Relaxed structures from a DFT study of P on In's site in free-standing monolayer InSe

They can include metastable forms and reference structures, such as a clean host or a free molecule. Learned potentials proposed many of the starting structures, and made any amorphous part.

A slab (In127PSe128, charge +2), relaxed in r2SCAN+rVV10:
256
Lattice="32.0571 0 0 -16.0285 27.7622 0 0 0 21" pbc="T T F"
Se 4.06 2.344 7.744
Se 27.997 2.344 7.744
Se 16.029 23.074 7.744
Se -2.013 5.825 7.808
Se 2.013 5.825 7.808
Se -11.99 23.107 7.808
Se 11.991 23.107 7.808
Se -9.978 26.593 7.808
Se 9.978 26.593 7.809
Se 0 2.326 7.944
Se 8.041 2.314 7.877
Se 12.034 2.313 7.9
Se 16.029 2.312 7.911
Se 20.024 2.313 7.9
Se 24.017 2.314 7.877
Se 6.025 5.806 7.877
Se 10.027 5.789 7.897
Se 14.029 5.785 7.912
Se 18.029 5.785 7.912
Se 22.03 5.789 7.897
Se 26.033 5.806 7.877
Se -4.013 9.27 7.887
Se 0 9.272 7.871
Se 4.013 9.27 7.888
Se 8.02 9.265 7.9
Se 12.024 9.257 7.912
Se 16.029 9.254 7.914
Se 20.033 9.257 7.912
Se 24.037 9.265 7.9
Se -6.012 12.729 7.909
Se -2.004 12.733 7.897
Se 2.004 12.733 7.897
Se 6.012 12.729 7.909
Se 10.017 12.725 7.911
Se 14.024 12.721 7.912
Se 18.033 12.721 7.912
Se 22.041 12.725 7.911
Se -8.011 16.192 7.909
Se -4.005 16.196 7.907
Se 0 16.198 7.906
Se 4.006 16.196 7.907
Se 8.011 16.192 7.909
Se 12.015 16.184 7.9
Se 16.029 16.184 7.897
Se 20.042 16.184 7.9
Se 14.013 19.642 7.877
Se 18.045 19.642 7.877
Se -10.007 19.652 7.887
Se -6.003 19.66 7.897
Se -2.001 19.663 7.906
Se 2.001 19.663 7.906
Se 6.003 19.66 7.897
Se 10.007 19.652 7.887
Se -7.998 23.126 7.871
Se -3.999 23.131 7.897
Se 0 23.133 7.907
Se 3.999 23.131 7.897
Se 7.999 23.126 7.872
Se -14.014 26.599 7.947
Se -5.994 26.603 7.888
Se -1.999 26.604 7.909
Se 2 26.604 7.909
Se 5.994 26.603 7.887
Se 14.015 26.6 7.948
In 4.108 0.062 9.031
In 27.949 0.062 9.032
In 2.107 3.527 9.03
In 29.951 3.527 9.03
In 14.028 24.173 9.031
In 18.03 24.174 9.031
In 0 0.002 9.05
In 8.04 -0.002 9.142
In 24.018 -0.002 9.142
In 6.046 3.491 9.118
In 26.011 3.491 9.118
In -4.018 6.964 9.142
In 0 6.959 9.108
In 4.018 6.964 9.142
In -12.007 20.801 9.141
In 12.007 20.801 9.142
In 16.029 20.781 9.118
In -10.002 24.283 9.108
In 10.002 24.283 9.108
In 12.034 0.004 9.18
In 16.029 0.001 9.19
In 20.023 0.003 9.18
In 10.045 3.481 9.17
In 14.033 3.474 9.188
In 18.025 3.474 9.188
In 22.013 3.481 9.17
In 12.031 6.946 9.186
In 16.029 6.944 9.193
In 20.026 6.946 9.186
In 8.037 6.958 9.17
In 24.02 6.958 9.17
In -2.005 10.426 9.162
In 2.006 10.426 9.162
In 6.02 10.42 9.18
In 10.025 10.415 9.188
In 14.028 10.409 9.193
In 18.029 10.409 9.193
In 22.032 10.415 9.188
In 26.037 10.42 9.18
In -8.015 13.881 9.19
In -4.007 13.886 9.183
In 0 13.888 9.179
In 4.007 13.886 9.183
In 8.016 13.881 9.19
In 12.021 13.873 9.188
In 16.029 13.87 9.186
In 20.036 13.873 9.188
In -6.006 17.349 9.183
In 6.007 17.349 9.183
In 10.014 17.339 9.18
In 14.021 17.323 9.17
In 18.036 17.323 9.17
In 22.043 17.339 9.18
In -2.002 17.352 9.185
In 2.002 17.352 9.185
In -8.002 20.813 9.163
In -4.001 20.818 9.179
In 0 20.82 9.185
In 4.001 20.818 9.179
In 8.002 20.812 9.163
In -5.996 24.286 9.162
In -1.999 24.29 9.183
In 2 24.29 9.183
In 5.997 24.286 9.163
P 0 -0.001 11.793
In 4.101 0.122 11.794
In 27.957 0.122 11.794
In 2.156 3.49 11.794
In 29.901 3.49 11.793
In 14.084 24.15 11.794
In 17.973 24.151 11.794
In 8.002 0 11.933
In 24.056 -0.001 11.934
In 6.047 3.492 11.914
In 26.01 3.491 11.914
In -4 6.93 11.933
In 0 6.927 11.891
In 4 6.93 11.933
In -2 10.408 11.948
In 2.001 10.408 11.948
In -12.027 20.833 11.933
In -8.015 20.826 11.948
In 8.015 20.826 11.948
In 12.027 20.833 11.933
In 16.029 20.78 11.914
In -10.029 24.299 11.891
In -6.014 24.291 11.947
In 6.014 24.291 11.948
In 10.029 24.299 11.891
In 12.017 0.002 11.967
In 16.029 0 11.976
In 20.041 0.002 11.966
In 10.036 3.477 11.956
In 14.029 3.471 11.975
In 18.028 3.471 11.975
In 22.021 3.477 11.956
In 12.027 6.944 11.973
In 16.029 6.942 11.979
In 20.031 6.944 11.973
In 8.029 6.953 11.956
In 24.028 6.953 11.956
In -6.01 10.406 11.967
In 6.01 10.406 11.967
In 10.021 10.414 11.975
In 14.026 10.41 11.979
In 18.031 10.41 11.979
In 22.037 10.414 11.975
In -8.014 13.881 11.976
In -4.005 13.88 11.969
In 0 13.88 11.965
In 4.005 13.88 11.969
In 8.014 13.881 11.976
In 12.02 13.877 11.975
In 16.029 13.875 11.973
In 20.037 13.877 11.975
In 14.022 17.332 11.956
In 18.036 17.333 11.956
In -10.022 17.355 11.966
In -6.01 17.354 11.969
In -2.003 17.352 11.971
In 2.004 17.352 11.971
In 6.011 17.354 11.969
In 10.022 17.355 11.966
In -4.008 20.822 11.965
In 0 20.822 11.971
In 4.008 20.822 11.965
In -2.005 24.291 11.969
In 2.006 24.291 11.969
Se 0 2.024 12.821
Se 14.275 26.75 12.823
Se -14.275 26.75 12.823
Se 4.012 2.316 13.21
Se 8.002 2.308 13.208
Se 12.015 2.311 13.246
Se 20.043 2.311 13.246
Se 24.055 2.308 13.208
Se 28.046 2.316 13.21
Se -1.965 5.695 13.179
Se 1.965 5.696 13.179
Se 6 5.776 13.208
Se 10.01 5.779 13.24
Se 22.047 5.779 13.241
Se 26.057 5.776 13.208
Se -3.99 9.22 13.223
Se 0 9.204 13.204
Se 3.99 9.22 13.223
Se 8.009 9.249 13.246
Se 24.048 9.249 13.246
Se -6.005 12.714 13.245
Se -2 12.706 13.238
Se 2 12.706 13.238
Se 6.005 12.714 13.245
Se -8.02 16.205 13.245
Se -4.01 16.193 13.246
Se 0 16.189 13.245
Se 4.01 16.193 13.246
Se 8.02 16.205 13.245
Se 12.023 16.202 13.246
Se 16.029 16.204 13.241
Se 20.035 16.202 13.246
Se -10.038 19.697 13.223
Se -6.025 19.677 13.238
Se -2.008 19.668 13.246
Se 2.008 19.668 13.246
Se 6.025 19.677 13.238
Se 10.039 19.697 13.223
Se 14.027 19.679 13.208
Se 18.031 19.678 13.208
Se -4.025 23.141 13.238
Se 0 23.138 13.246
Se 4.025 23.141 13.238
Se 16.029 23.131 13.21
Se -12.078 23.213 13.179
Se -8.057 23.16 13.204
Se 8.058 23.16 13.204
Se 12.079 23.213 13.179
Se -10.113 26.616 13.179
Se -6.049 26.607 13.223
Se -2.015 26.606 13.245
Se 2.015 26.606 13.245
Se 6.049 26.608 13.223
Se 10.113 26.616 13.179
Se 16.029 2.311 13.253
Se 14.022 5.782 13.252
Se 18.035 5.782 13.253
Se 12.018 9.253 13.252
Se 16.029 9.254 13.256
Se 20.039 9.253 13.253
Se 10.016 12.726 13.253
Se 14.025 12.728 13.253
Se 18.033 12.728 13.253
Se 22.041 12.726 13.254

A slab (In71PSe72, charge +1, net moment 1 μB), relaxed in rev-vdW-DF2:
144
Lattice="24.2958 0 0 -12.1479 21.0408 0 0 0 21" pbc="T T F"
Se 0 2.338 7.837
Se 8.109 2.335 7.838
Se 12.148 2.334 7.845
Se 16.186 2.335 7.838
Se 4.077 2.353 7.764
Se 20.218 2.353 7.764
Se 10.125 5.843 7.846
Se 14.171 5.843 7.846
Se -2.03 5.867 7.8
Se 2.029 5.867 7.799
Se 6.078 5.852 7.838
Se 18.217 5.852 7.838
Se 8.097 9.349 7.845
Se 12.148 9.347 7.846
Se 16.198 9.349 7.845
Se -4.052 9.354 7.844
Se 0 9.358 7.835
Se 4.051 9.354 7.844
Se 10.116 12.845 7.837
Se 14.179 12.845 7.837
Se -6.071 12.851 7.845
Se -2.023 12.857 7.84
Se 2.023 12.857 7.84
Se 6.07 12.851 7.844
Se -8.079 16.344 7.798
Se 8.078 16.344 7.798
Se 12.148 16.328 7.76
Se -4.041 16.358 7.833
Se 0 16.361 7.84
Se 4.041 16.358 7.833
Se -10.119 19.866 7.83
Se -6.05 19.861 7.799
Se -2.019 19.869 7.845
Se 2.019 19.869 7.845
Se 6.049 19.861 7.799
Se 10.118 19.866 7.83
In 4.087 0.019 9.036
In 20.209 0.019 9.036
In 2.062 3.527 9.041
In 22.234 3.527 9.041
In 10.123 17.487 9.035
In 14.173 17.487 9.034
In 12.148 0.001 9.141
In 6.088 3.513 9.11
In 10.13 3.508 9.136
In 14.165 3.508 9.136
In 18.207 3.513 9.11
In -4.053 7.019 9.126
In 0 7.019 9.104
In 4.052 7.019 9.125
In 8.105 7.015 9.136
In 12.148 7.011 9.139
In 16.19 7.015 9.136
In -2.025 10.523 9.132
In 2.025 10.523 9.132
In 6.076 10.516 9.14
In 10.123 10.509 9.136
In 14.173 10.509 9.136
In 18.22 10.516 9.14
In -8.094 14.017 9.125
In -4.045 14.022 9.132
In 0 14.025 9.133
In 4.045 14.022 9.132
In 8.094 14.017 9.125
In 12.148 14.007 9.108
In -6.067 17.527 9.103
In -2.021 17.529 9.132
In 2.02 17.529 9.132
In 6.066 17.527 9.103
In -4.042 21.038 9.126
In 4.041 21.038 9.126
In 12.148 21.034 9.105
In 4.082 0.065 11.832
In 20.213 0.065 11.832
In 2.099 3.505 11.836
In 22.197 3.505 11.836
In 10.163 17.466 11.83
In 14.132 17.466 11.83
In 12.148 -0.001 11.95
In 6.09 3.514 11.921
In 10.129 3.506 11.944
In 14.167 3.506 11.944
In 18.205 3.514 11.922
In -4.043 7.003 11.937
In 0 7.004 11.91
In 4.043 7.003 11.937
In 8.103 7.015 11.944
In 12.148 7.011 11.948
In 16.192 7.015 11.944
In -2.022 10.518 11.939
In 2.022 10.518 11.939
In 6.075 10.518 11.949
In 10.122 10.511 11.943
In 14.174 10.511 11.943
In 18.22 10.518 11.949
In -8.104 14.036 11.937
In -4.05 14.028 11.938
In 0 14.026 11.941
In 4.049 14.028 11.938
In 8.104 14.036 11.937
In 12.148 14.002 11.919
In -6.083 17.536 11.909
In -2.027 17.531 11.939
In 2.027 17.531 11.939
In 6.083 17.536 11.909
In -4.062 21.038 11.937
In 4.062 21.038 11.937
P 0 0.003 11.956
Se 0 2.157 13.01
Se -10.291 19.962 13.002
Se 10.29 19.962 13.002
Se 4.045 2.333 13.211
Se 8.091 2.334 13.224
Se 12.148 2.335 13.24
Se 16.205 2.334 13.224
Se 20.25 2.333 13.211
Se -2 5.785 13.202
Se 2 5.785 13.201
Se 6.069 5.837 13.223
Se 10.121 5.841 13.237
Se 14.175 5.841 13.237
Se 18.227 5.837 13.224
Se -4.043 9.338 13.229
Se 0 9.326 13.221
Se 4.042 9.338 13.229
Se 8.098 9.349 13.24
Se 16.197 9.349 13.24
Se 12.148 9.352 13.237
Se -6.082 12.869 13.229
Se -2.027 12.856 13.23
Se 2.027 12.856 13.23
Se 6.082 12.869 13.228
Se 10.125 12.862 13.223
Se 14.17 12.862 13.223
Se -8.14 16.415 13.2
Se -4.072 16.376 13.219
Se 0 16.366 13.231
Se 4.071 16.376 13.219
Se 8.139 16.415 13.2
Se 12.148 16.365 13.207
Se -6.142 19.878 13.198
Se -2.04 19.87 13.229
Se 2.04 19.87 13.229
Se 6.141 19.878 13.198

A slab (In127PSe128, charge +1, net moment 1 μB), relaxed in r2SCAN+rVV10:
256
Lattice="32.0571 0 0 -16.0285 27.7622 0 0 0 21" pbc="T T F"
Se 16.028 23.067 7.715
Se 14.009 19.629 7.837
Se 18.047 19.629 7.837
Se -11.978 23.09 7.777
Se 11.979 23.091 7.779
Se -9.995 26.606 7.824
Se 9.994 26.606 7.825
Se 8.011 2.321 7.903
Se 12.021 2.315 7.911
Se 16.028 2.313 7.917
Se 20.036 2.315 7.911
Se 24.045 2.321 7.903
Se 3.995 2.366 7.852
Se 28.06 2.367 7.852
Se -1.988 5.771 7.933
Se 1.988 5.77 7.935
Se 6.004 5.796 7.914
Se 10.014 5.784 7.912
Se 14.024 5.78 7.915
Se 18.033 5.78 7.915
Se 22.043 5.784 7.912
Se 26.052 5.796 7.914
Se 0 9.247 7.93
Se 12.017 9.246 7.909
Se 16.028 9.244 7.908
Se 20.039 9.246 7.909
Se -3.999 9.251 7.919
Se 3.998 9.25 7.92
Se 8.009 9.252 7.912
Se 24.048 9.252 7.911
Se -6.003 12.718 7.909
Se -2 12.722 7.916
Se 2 12.722 7.916
Se 6.003 12.718 7.909
Se 10.01 12.713 7.9
Se 14.021 12.708 7.894
Se 18.035 12.708 7.894
Se 22.047 12.713 7.9
Se -8.004 16.182 7.891
Se -4.001 16.191 7.904
Se 0 16.193 7.909
Se 4.001 16.191 7.904
Se 8.004 16.182 7.892
Se 12.01 16.172 7.875
Se 16.028 16.17 7.867
Se 20.047 16.172 7.874
Se -9.998 19.641 7.861
Se 9.998 19.641 7.862
Se -5.999 19.659 7.885
Se -2 19.664 7.901
Se 2 19.664 7.9
Se 5.999 19.659 7.885
Se -7.997 23.129 7.86
Se -4 23.137 7.892
Se 0 23.138 7.904
Se 4 23.137 7.893
Se 7.997 23.129 7.86
Se -14.002 26.58 7.857
Se -6.006 26.611 7.894
Se -2.003 26.61 7.911
Se 2.003 26.61 7.911
Se 6.006 26.611 7.895
Se 14.002 26.581 7.856
Se -0.001 2.244 8.079
In 14.019 24.192 8.988
In 18.039 24.19 8.986
In 4.054 0.037 9.054
In 28.004 0.038 9.052
In 14.02 17.319 9.135
In 18.036 17.319 9.135
In -12.007 20.794 9.107
In -8.005 20.814 9.143
In 8.005 20.814 9.143
In 12.008 20.794 9.107
In 16.028 20.779 9.075
In -10.013 24.283 9.093
In 10.013 24.283 9.094
In 16.029 27.611 9.128
In 8.018 0 9.157
In 12.024 0.003 9.185
In 16.028 0.001 9.191
In 20.033 0.003 9.184
In 24.039 0.001 9.157
In 2.042 3.484 9.239
In 6.012 3.483 9.171
In 10.022 3.474 9.186
In 14.025 3.47 9.192
In 18.031 3.47 9.193
In 22.034 3.474 9.186
In 26.043 3.483 9.171
In 30.013 3.486 9.238
In -4.001 6.945 9.197
In 0 6.947 9.219
In 4 6.945 9.197
In 8.017 6.945 9.191
In 12.022 6.938 9.19
In 16.028 6.935 9.191
In 20.035 6.938 9.19
In 24.04 6.946 9.19
In -6.008 10.41 9.189
In -2.002 10.416 9.199
In 2.002 10.416 9.2
In 6.008 10.409 9.189
In 10.016 10.405 9.185
In 14.024 10.4 9.181
In 18.032 10.4 9.181
In 22.04 10.406 9.185
In -8.01 13.873 9.177
In -4.004 13.882 9.187
In 0 13.884 9.192
In 4.004 13.882 9.187
In 8.01 13.873 9.178
In 12.018 13.865 9.167
In 16.028 13.862 9.162
In 20.039 13.865 9.166
In -6.006 17.348 9.17
In 6.006 17.348 9.17
In 10.011 17.333 9.155
In 22.046 17.332 9.154
In -2.002 17.353 9.181
In 2.002 17.353 9.181
In -4.003 20.822 9.169
In 0 20.824 9.179
In 4.003 20.822 9.17
In -6.003 24.29 9.157
In -2.002 24.293 9.18
In 2.002 24.293 9.18
In 6.004 24.29 9.158
In 4.029 0.111 11.821
In 28.028 0.112 11.82
In 14.075 24.173 11.754
In 17.985 24.168 11.752
P 16.031 27.721 11.798
In 7.977 0.001 11.947
In 24.08 0.002 11.947
In 16.028 13.871 11.947
In 14.023 17.33 11.92
In 18.034 17.33 11.92
In 10.025 17.354 11.94
In 22.032 17.354 11.94
In -8.023 20.829 11.928
In 8.023 20.83 11.928
In 12.031 20.826 11.897
In 16.028 20.776 11.866
In 20.027 20.825 11.897
In -10.044 24.298 11.877
In -6.024 24.295 11.941
In 6.024 24.295 11.942
In 10.044 24.298 11.877
In 12.007 0 11.971
In 16.029 -0.002 11.977
In 20.05 0 11.97
In -2.004 3.503 12.016
In 2.001 3.501 12.017
In 6.006 3.485 11.962
In 10.017 3.469 11.971
In 14.024 3.467 11.978
In 18.033 3.467 11.978
In 22.039 3.469 11.971
In 26.049 3.485 11.962
In 8.017 6.945 11.975
In 12.021 6.938 11.975
In 16.028 6.936 11.976
In 20.035 6.938 11.975
In 24.039 6.946 11.975
In -4.004 6.957 11.984
In 0 6.961 12.004
In 4.004 6.957 11.984
In -6.014 10.42 11.974
In -2.005 10.427 11.984
In 2.005 10.427 11.984
In 6.013 10.42 11.975
In 10.019 10.41 11.97
In 14.025 10.405 11.967
In 18.032 10.405 11.966
In 22.038 10.411 11.97
In -8.018 13.887 11.962
In -4.01 13.892 11.972
In 0 13.894 11.977
In 4.01 13.892 11.972
In 8.018 13.887 11.963
In 12.021 13.875 11.952
In 20.036 13.875 11.952
In -6.016 17.36 11.955
In -2.006 17.361 11.966
In 2.005 17.361 11.967
In 6.016 17.36 11.955
In -4.012 20.828 11.955
In 0 20.828 11.964
In 4.012 20.828 11.955
In -2.009 24.294 11.965
In 2.009 24.294 11.965
Se -14.279 26.674 12.83
Se 14.281 26.679 12.831
Se 16.029 23.114 13.142
Se -12.08 23.182 13.148
Se 12.081 23.183 13.147
Se 7.995 2.304 13.23
Se 24.061 2.305 13.231
Se 6.006 5.782 13.248
Se 10.013 5.778 13.25
Se 26.051 5.783 13.247
Se 8.014 9.256 13.25
Se 12.021 9.253 13.247
Se 16.028 9.253 13.246
Se 20.036 9.253 13.246
Se 24.043 9.256 13.25
Se -6.016 12.735 13.245
Se 6.016 12.735 13.246
Se 10.02 12.729 13.238
Se 14.026 12.727 13.231
Se 18.031 12.727 13.231
Se 22.036 12.729 13.238
Se -8.026 16.21 13.227
Se -4.016 16.211 13.24
Se 0 16.21 13.246
Se 4.016 16.211 13.24
Se 8.026 16.21 13.228
Se 12.027 16.199 13.217
Se 16.028 16.199 13.207
Se 20.03 16.199 13.216
Se -10.042 19.689 13.196
Se -6.03 19.683 13.221
Se -2.011 19.678 13.237
Se 2.011 19.678 13.237
Se 6.031 19.683 13.222
Se 10.042 19.69 13.196
Se 14.031 19.667 13.169
Se 18.027 19.668 13.168
Se -4.028 23.144 13.23
Se 0 23.143 13.239
Se 4.028 23.144 13.23
Se -8.063 23.157 13.188
Se 8.064 23.157 13.189
Se -10.13 26.606 13.17
Se -6.055 26.605 13.224
Se -2.016 26.605 13.243
Se 2.017 26.606 13.244
Se 6.055 26.605 13.223
Se 10.132 26.607 13.169
Se -0.002 2.31 13.252
Se 4.004 2.299 13.253
Se 12.012 2.309 13.25
Se 16.028 2.31 13.253
Se 20.044 2.309 13.25
Se 28.052 2.3 13.253
Se -2.005 5.805 13.285
Se 2.004 5.804 13.284
Se 14.023 5.78 13.252
Se 18.034 5.78 13.252
Se 22.044 5.778 13.25
Se -4.01 9.266 13.257
Se 0 9.273 13.267
Se 4.009 9.265 13.258
Se -2.007 12.74 13.254
Se 2.006 12.74 13.254

A slab (In71PSe72), relaxed in rev-vdW-DF2:
144
Lattice="24.2958 0 0 -12.1479 21.0408 0 0 0 21" pbc="T T F"
Se 4.033 2.401 7.732
Se 20.261 2.401 7.739
Se 8.097 2.336 7.806
Se 12.149 2.335 7.813
Se 16.2 2.336 7.813
Se 10.123 5.84 7.811
Se 14.175 5.839 7.814
Se -2.019 5.873 7.798
Se 2.017 5.874 7.795
Se 6.07 5.858 7.807
Se 18.226 5.857 7.813
Se 8.097 9.348 7.809
Se 12.148 9.343 7.817
Se 16.198 9.347 7.812
Se -4.049 9.367 7.809
Se 0 9.367 7.823
Se 4.048 9.369 7.807
Se 10.117 12.845 7.823
Se 14.179 12.846 7.823
Se -6.074 12.857 7.818
Se -2.023 12.869 7.812
Se 2.024 12.87 7.813
Se 6.074 12.858 7.82
Se -8.094 16.344 7.763
Se 8.092 16.344 7.767
Se 12.146 16.336 7.801
Se -4.05 16.368 7.81
Se 0.001 16.371 7.806
Se 4.05 16.368 7.814
Se -6.056 19.856 7.761
Se -2.022 19.877 7.812
Se 2.025 19.878 7.817
Se 6.056 19.856 7.768
Se -0.001 2.404 7.945
Se -10.156 19.855 7.862
Se 10.155 19.857 7.863
In 4.069 0.051 8.961
In 20.227 0.05 8.967
In 12.148 0.002 9.109
In 0.001 0.089 9.128
In 6.06 3.51 9.076
In 10.122 3.503 9.099
In 14.174 3.503 9.103
In 18.235 3.51 9.084
In -4.039 7.03 9.1
In 0 7.025 9.116
In 4.039 7.03 9.095
In 8.097 7.011 9.1
In 12.148 7.003 9.104
In 16.199 7.011 9.104
In -2.026 10.533 9.107
In 2.026 10.532 9.106
In 6.075 10.517 9.104
In 10.12 10.505 9.107
In 14.176 10.505 9.107
In 18.221 10.517 9.104
In -8.095 14.033 9.101
In -4.049 14.03 9.102
In 0 14.036 9.103
In 4.049 14.03 9.105
In 8.095 14.033 9.104
In 12.147 14.006 9.105
In -6.096 17.525 9.074
In -2.024 17.537 9.096
In 2.024 17.537 9.099
In 6.095 17.525 9.081
In 10.117 17.479 9.099
In 14.177 17.477 9.097
In -4.058 21.037 9.09
In 4.059 21.037 9.098
In 2.096 3.587 9.181
In 22.199 3.586 9.185
P 12.148 19.682 11.263
In 4.039 0.108 11.747
In 20.257 0.106 11.753
In 12.148 0 11.917
In 6.041 3.503 11.888
In 10.116 3.495 11.905
In 14.179 3.494 11.91
In 18.254 3.504 11.896
In -4.024 7.013 11.908
In 0 7.019 11.928
In 4.024 7.013 11.903
In 8.091 7 11.905
In 12.148 6.995 11.912
In 16.205 7.001 11.909
In -2.027 10.533 11.913
In 2.027 10.533 11.913
In 6.069 10.507 11.909
In 10.117 10.492 11.912
In 14.179 10.492 11.913
In 18.227 10.507 11.909
In -8.085 14.01 11.915
In -4.05 14.035 11.908
In 0 14.04 11.911
In 4.051 14.034 11.911
In 8.086 14.01 11.918
In 12.148 13.974 11.911
In 10.078 17.37 11.897
In 14.22 17.367 11.894
In -6.099 17.528 11.884
In -2.026 17.54 11.9
In 2.026 17.54 11.904
In 6.1 17.527 11.891
In -4.095 21.035 11.901
In 4.095 21.035 11.909
In -1.946 3.495 11.982
In 1.945 3.495 11.979
Se -10.394 19.945 12.763
Se 10.398 19.946 12.767
Se 0.001 2.157 12.992
Se -6.194 19.885 13.138
Se 6.194 19.884 13.145
Se 4.036 2.324 13.198
Se 8.075 2.334 13.177
Se 12.146 2.336 13.202
Se 16.22 2.334 13.185
Se 20.26 2.324 13.203
Se 6.058 5.836 13.18
Se 10.116 5.831 13.196
Se 14.178 5.831 13.199
Se 18.237 5.837 13.187
Se -2.022 5.871 13.226
Se 2.024 5.871 13.223
Se 8.09 9.334 13.202
Se 12.148 9.333 13.202
Se 16.205 9.336 13.204
Se -4.046 9.355 13.2
Se 0 9.373 13.198
Se 4.046 9.353 13.199
Se -6.064 12.846 13.199
Se 6.065 12.845 13.201
Se 10.113 12.831 13.2
Se 14.184 12.832 13.199
Se -2.026 12.876 13.201
Se 2.025 12.875 13.202
Se 12.149 16.31 13.21
Se -4.063 16.386 13.181
Se -0.001 16.381 13.199
Se 4.062 16.385 13.186
Se -2.053 19.878 13.188
Se 2.051 19.879 13.191
Se -8.047 16.324 13.265
Se 8.05 16.324 13.268
